Relaxed surfaces of ZnSnO3 (R-3)

Miller indices refer to the conventional cell with roughly a = 5.3 Å, c = 14.1 Å. A slab's termination, or an adsorbate's site, needn't be the most stable one. Unless it was free, the lattice is the bulk crystal's, which may come from another functional.

A (0001) slab with H added as an adsorbate (1 H, 12 O, 4 Sn and 4 Zn atoms), relaxed in r2SCAN with the first 11 atoms held:
21
Lattice="5.2996 0 0 -2.6498 4.5896 0 0 0 22.7661" pbc="T T F"
Zn 0 0 6.456
O 3.425 0.065 6.637
O 0.994 1.591 6.637
O 3.531 2.934 6.637
Sn 0 3.06 7.6
Sn 2.65 1.53 7.896
O -0.854 1.662 8.914
O 1.637 3.019 8.914
O -0.784 4.498 8.914
Zn 0 0 9.698
Zn 0 3.06 10.568
O 3.609 0.029 11.404
O 0.809 1.388 11.433
O -1.845 3.225 11.419
Sn 2.643 1.585 12.316
Sn 5.212 0.002 12.721
O 4.226 1.444 13.723
O 1.853 2.953 13.7
O 1.745 0.079 13.871
Zn 0.018 2.922 14.194
H 1.71 0.624 14.679

A (0001) slab (12 O, 4 Sn and 4 Zn atoms), relaxed in r2SCAN with the first 11 atoms held:
20
Lattice="5.2996 0 0 -2.6498 4.5896 0 0 0 22.7661" pbc="T T F"
Zn 0 0 6.456
O 3.425 0.065 6.637
O 0.994 1.591 6.637
O 3.531 2.934 6.637
Sn 0 3.06 7.6
Sn 2.65 1.53 7.896
O -0.854 1.662 8.914
O 1.637 3.019 8.914
O -0.784 4.498 8.914
Zn 0 0 9.698
Zn 0 3.06 10.568
O 3.662 0.04 11.35
O 0.854 1.397 11.351
O 3.433 3.151 11.351
Sn 2.65 1.529 12.37
Sn -2.65 4.589 12.664
O 1.769 0.125 13.629
O 4.306 1.468 13.629
O 1.875 2.994 13.628
Zn 0 3.059 13.808

A (0001) slab (12 O, 4 Sn and 4 Zn atoms), relaxed in HSE06+D4 with the first 11 atoms held:
20
Lattice="5.2996 0 0 -2.6498 4.5896 0 0 0 22.7661" pbc="T T F"
Zn 0 0 6.456
O 3.425 0.065 6.637
O 0.994 1.591 6.637
O 3.531 2.934 6.637
Sn 0 3.06 7.6
Sn 2.65 1.53 7.896
O -0.854 1.662 8.914
O 1.637 3.019 8.914
O -0.784 4.498 8.914
Zn 0 0 9.698
Zn 0 3.06 10.568
O 3.662 0.044 11.343
O 0.857 1.396 11.343
O 3.43 3.149 11.343
Sn 2.65 1.53 12.345
Sn 0 0 12.641
O 1.767 0.125 13.589
O 4.308 1.468 13.589
O 1.874 2.997 13.589
Zn 0 3.06 13.789

A (0001) slab with H added as an adsorbate (1 H, 12 O, 4 Sn and 4 Zn atoms), relaxed in HSE06+D4 with the first 11 atoms held:
21
Lattice="5.2996 0 0 -2.6498 4.5896 0 0 0 22.7661" pbc="T T F"
Zn 0 0 6.456
O 3.425 0.065 6.637
O 0.994 1.591 6.637
O 3.531 2.934 6.637
Sn 0 3.06 7.6
Sn 2.65 1.53 7.896
O -0.854 1.662 8.914
O 1.637 3.019 8.914
O -0.784 4.498 8.914
Zn 0 0 9.698
Zn 0 3.06 10.568
O 3.598 0.05 11.367
O 0.821 1.371 11.39
O 3.429 3.23 11.373
Sn 2.64 1.593 12.277
Sn 5.201 0.006 12.676
O 4.235 1.469 13.623
O 1.822 2.957 13.599
O 1.724 0.083 13.796
Zn 0.015 2.915 14.312
H 1.649 0.624 14.6
